Relaxed structures: Ta4AlGe

In Ta4AlGe, every Ta atom was replaced by Ti, Zr or W. Each began in the structure of Ta4AlGe, and the atoms and the lattice relaxed within its symmetry.

Ta4AlGe (I422), relaxed in SCAN+rVV10 (VASP):
{"group": "I422", "cell": {"a": 6.223, "c": 5.107}, "sites": [["Al", "2a", 0, 0, 0], ["Ge", "2b", 0, 0, 0.5], ["Ta", "8j", 0.1584, 0.3416, 0.75]]}

Ti4AlGe (I422), relaxed in PBEsol (our DFT code):
{"group": "I422", "cell": {"a": 6.21, "c": 5.025}, "sites": [["Al", "2a", 0, 0, 0], ["Ge", "2b", 0, 0, 0.5], ["Ti", "8j", 0.1491, 0.3509, 0.75]]}

Ti4AlGe (I422), relaxed in SCAN+rVV10 (VASP):
{"group": "I422", "cell": {"a": 6.248, "c": 5.026}, "sites": [["Al", "2a", 0, 0, 0], ["Ge", "2b", 0, 0, 0.5], ["Ti", "8j", 0.1484, 0.3516, 0.75]]}

Ti4AlGe (I422), relaxed in r2SCAN+SOC (our DFT code):
{"group": "I422", "cell": {"a": 6.273, "c": 5.032}, "sites": [["Al", "2a", 0, 0, 0], ["Ge", "2b", 0, 0, 0.5], ["Ti", "8j", 0.1496, 0.3504, 0.75]]}

Ti4AlGe (I422), relaxed in HSE06 (our DFT code):
{"group": "I422", "cell": {"a": 6.271, "c": 4.992}, "sites": [["Al", "2a", 0, 0, 0], ["Ge", "2b", 0, 0, 0.5], ["Ti", "8j", 0.1495, 0.3505, 0.75]]}

Zr4AlGe (I422), relaxed in PBEsol (our DFT code):
{"group": "I422", "cell": {"a": 6.651, "c": 5.38}, "sites": [["Al", "2a", 0, 0, 0], ["Ge", "2b", 0, 0, 0.5], ["Zr", "8j", 0.1535, 0.3465, 0.75]]}

Zr4AlGe (I422), relaxed in SCAN+rVV10 (VASP):
{"group": "I422", "cell": {"a": 6.701, "c": 5.395}, "sites": [["Al", "2a", 0, 0, 0], ["Ge", "2b", 0, 0, 0.5], ["Zr", "8j", 0.1537, 0.3463, 0.75]]}

Zr4AlGe (I422), relaxed in r2SCAN+SOC (our DFT code):
{"group": "I422", "cell": {"a": 6.737, "c": 5.407}, "sites": [["Al", "2a", 0, 0, 0], ["Ge", "2b", 0, 0, 0.5], ["Zr", "8j", 0.1537, 0.3463, 0.75]]}

Zr4AlGe (I422), relaxed in HSE06 (our DFT code):
{"group": "I422", "cell": {"a": 6.746, "c": 5.372}, "sites": [["Al", "2a", 0, 0, 0], ["Ge", "2b", 0, 0, 0.5], ["Zr", "8j", 0.1535, 0.3465, 0.75]]}

W4AlGe (I422), relaxed in PBEsol (our DFT code):
{"group": "I422", "cell": {"a": 6.043, "c": 4.951}, "sites": [["Al", "2a", 0, 0, 0], ["Ge", "2b", 0, 0, 0.5], ["W", "8j", 0.1544, 0.3456, 0.75]]}

W4AlGe (I422), relaxed in SCAN+rVV10 (VASP):
{"group": "I422", "cell": {"a": 6.017, "c": 4.937}, "sites": [["Al", "2a", 0, 0, 0], ["Ge", "2b", 0, 0, 0.5], ["W", "8j", 0.1544, 0.3456, 0.75]]}

W4AlGe (I422), relaxed in r2SCAN+SOC (our DFT code):
{"group": "I422", "cell": {"a": 6.062, "c": 4.964}, "sites": [["Al", "2a", 0, 0, 0], ["Ge", "2b", 0, 0, 0.5], ["W", "8j", 0.1549, 0.3451, 0.75]]}

W4AlGe (I422), relaxed in HSE06 (our DFT code):
{"group": "I422", "cell": {"a": 6.04, "c": 4.963}, "sites": [["Al", "2a", 0, 0, 0], ["Ge", "2b", 0, 0, 0.5], ["W", "8j", 0.1562, 0.3438, 0.75]]}

W4AlGe (I422), held on the lattice of Ta4AlGe, relaxed in r2SCAN (our DFT code):
{"group": "I422", "cell": {"a": 6.283, "c": 5.12}, "sites": [["Al", "2a", 0, 0, 0], ["Ge", "2b", 0, 0, 0.5], ["W", "8j", 0.1496, 0.3504, 0.75]]}

W4AlGe (I422), held on the lattice of Ta4AlGe, relaxed in PBEsol (our DFT code):
{"group": "I422", "cell": {"a": 6.245, "c": 5.107}, "sites": [["Al", "2a", 0, 0, 0], ["Ge", "2b", 0, 0, 0.5], ["W", "8j", 0.1504, 0.3496, 0.75]]}

W4AlGe (I422), held on the lattice of Ta4AlGe, relaxed in SCAN+rVV10 (VASP):
{"group": "I422", "cell": {"a": 6.223, "c": 5.107}, "sites": [["Al", "2a", 0, 0, 0], ["Ge", "2b", 0, 0, 0.5], ["W", "8j", 0.1498, 0.3502, 0.75]]}

W4AlGe (I422), held on the lattice of Ta4AlGe, relaxed in r2SCAN+SOC (our DFT code):
{"group": "I422", "cell": {"a": 6.286, "c": 5.112}, "sites": [["Al", "2a", 0, 0, 0], ["Ge", "2b", 0, 0, 0.5], ["W", "8j", 0.1503, 0.3497, 0.75]]}

W4AlGe (I422), held on the lattice of Ta4AlGe, relaxed in HSE06 (our DFT code):
{"group": "I422", "cell": {"a": 6.283, "c": 5.114}, "sites": [["Al", "2a", 0, 0, 0], ["Ge", "2b", 0, 0, 0.5], ["W", "8j", 0.149, 0.351, 0.75]]}
